Relaxed structures: P4/nmm BiOI(001) on P4/nmm PbClF(001)

1 cell of BiOI(001) on 1 of PbClF(001), with [010] along [100]; the film is strained by +2.3% and +2.3% in the plane and −0.9% along its normal. The learned potential PET-MAD placed the film on the substrate, for up to three pairs of terminations. DFT then relaxed up to 6 Å on each side of the interface, with the rest of the substrate held and the rest of the film rigid, and the same atoms of each slab alone.

The interface (4 Bi, 6 Cl, 6 F, 4 I, 4 O and 6 Pb atoms), relaxed in r2SCAN+rVV10:
30
Lattice="4.0876 0 0 0 4.0876 0 0 0 50.4" pbc="T T F"
Cl 2.05 0.005 6.563
Pb 4.081 2.035 7.648
F 0.001 0.006 9.145
F 2.046 2.047 9.141
Pb 2.044 0.002 10.627
Cl 0 2.044 11.694
Cl 2.044 0 13.835
Pb 0 2.044 14.88
F 0 0 16.361
F 2.044 2.044 16.361
Pb 2.044 0 17.843
Cl 0 2.044 18.888
Cl 2.044 0 21.029
Pb 4.086 2.042 22.073
F 2.042 2.042 23.554
F 4.086 4.086 23.554
Pb 2.042 4.086 25.025
Cl 4.085 2.039 26.098
I 2.038 4.076 28.737
Bi 4.078 2.026 30.507
O 2.036 2.029 31.691
O 4.08 4.073 31.691
Bi 2.035 4.071 32.864
I 4.08 2.03 34.681
I 2.038 4.07 37.811
Bi 4.08 2.027 39.629
O 2.038 2.026 40.812
O 4.082 4.069 40.809
Bi 2.03 4.066 41.989
I 0.001 2.03 43.81

The strained slab of P4/nmm BiOI(001) alone (4 Bi, 4 I and 4 O atoms), relaxed in r2SCAN+rVV10:
12
Lattice="4.0876 0 0 0 4.0876 0 0 0 28.8" pbc="T T F"
I 2.049 4.074 6.837
Bi 4.065 2.017 8.659
O 2.037 2.02 9.835
O 4.078 4.067 9.838
Bi 2.033 4.065 11.018
I 4.079 2.024 12.834
I 2.037 4.064 15.964
Bi 4.079 2.022 17.782
O 2.036 2.021 18.965
O 4.081 4.062 18.962
Bi 2.028 4.06 20.143
I 4.086 2.023 21.963
